Relaxed surfaces of LiGa3Hg33Se36 (P31m)

Miller indices refer to the conventional cell with roughly a = 15.0 Å, c = 10.6 Å. A slab's termination, or an adsorbate's site, needn't be the most stable one. Unless it was free, the lattice is the bulk crystal's, which may come from another functional.

A (10-10) slab (3 Ga, 33 Hg, 1 Li and 36 Se atoms), relaxed in r2SCAN+rVV10 with the first 24 atoms held:
73
Lattice="10.5716 0 0 0 15.095 0 0 0 25.2151" pbc="T T F"
Se 9.753 2.556 11.27
Hg 7.022 2.524 11.407
Hg 10.529 7.491 11.428
Hg 7.089 10.102 11.446
Se 9.804 10.132 11.394
Hg 0.087 0 11.513
Se 2.717 0 11.513
Se 6.103 5.007 11.469
Se 2.627 7.567 11.489
Hg 3.514 12.559 11.484
Hg 3.432 5.057 11.556
Se 6.181 12.575 11.597
Hg 10.529 3.729 13.6
Hg 7.079 6.234 13.595
Hg 3.491 8.836 13.638
Hg 3.514 1.243 13.723
Se 6.181 1.334 13.653
Se 2.627 3.743 13.696
Se 9.728 6.266 13.65
Se 6.206 8.8 13.701
Se 2.627 11.332 13.662
Hg 10.529 11.423 13.698
Hg 7.022 13.924 13.751
Se 9.753 14.027 13.847
Se 6.083 5.001 6.856
Se 2.68 7.552 6.873
Se 6.117 12.575 6.914
Se 2.607 15.092 6.876
Se 9.829 2.563 7.29
Se 9.826 10.19 7.367
Hg 3.609 12.818 7.645
Hg 7.214 2.846 7.718
Hg 3.597 5.241 7.657
Hg 0.281 7.774 7.81
Hg 7.196 10.406 7.795
Hg 0.225 0.143 7.87
Hg 3.452 1.079 9.14
Hg 6.869 6.071 9.131
Hg 3.479 8.601 9.164
Hg 6.843 13.607 9.228
Se 6.129 1.112 9.327
Ga 0 3.711 9.267
Se 9.641 5.991 9.315
Se 2.446 3.657 9.392
Se 6.152 8.661 9.394
Se 2.465 11.201 9.376
Ga 0.008 11.277 9.373
Se 9.64 13.552 9.49
Se 9.604 2.311 15.726
Se 2.631 7.305 15.715
Se 9.692 9.985 15.82
Se 2.439 15.022 15.841
Ga 10.563 0.065 15.852
Se 6.32 5.084 15.945
Li 5.239 7.454 15.92
Se 6.111 12.54 15.862
Hg 6.781 2.424 15.988
Hg 3.672 4.654 15.995
Hg 10.4 7.36 15.987
Hg 3.43 12.423 15.97
Hg 7.033 10.025 16.061
Hg 2.969 9.188 17.335
Hg 0.253 3.832 17.407
Hg 0.163 11.769 17.392
Hg 7.187 14.289 17.418
Hg 3.639 1.488 17.567
Hg 7.584 6.866 17.916
Se 9.818 14.178 17.915
Se 5.867 8.72 18.041
Se 6.14 1.378 18.315
Se 2.678 3.805 18.294
Se 9.97 6.168 18.321
Se 2.621 11.431 18.346
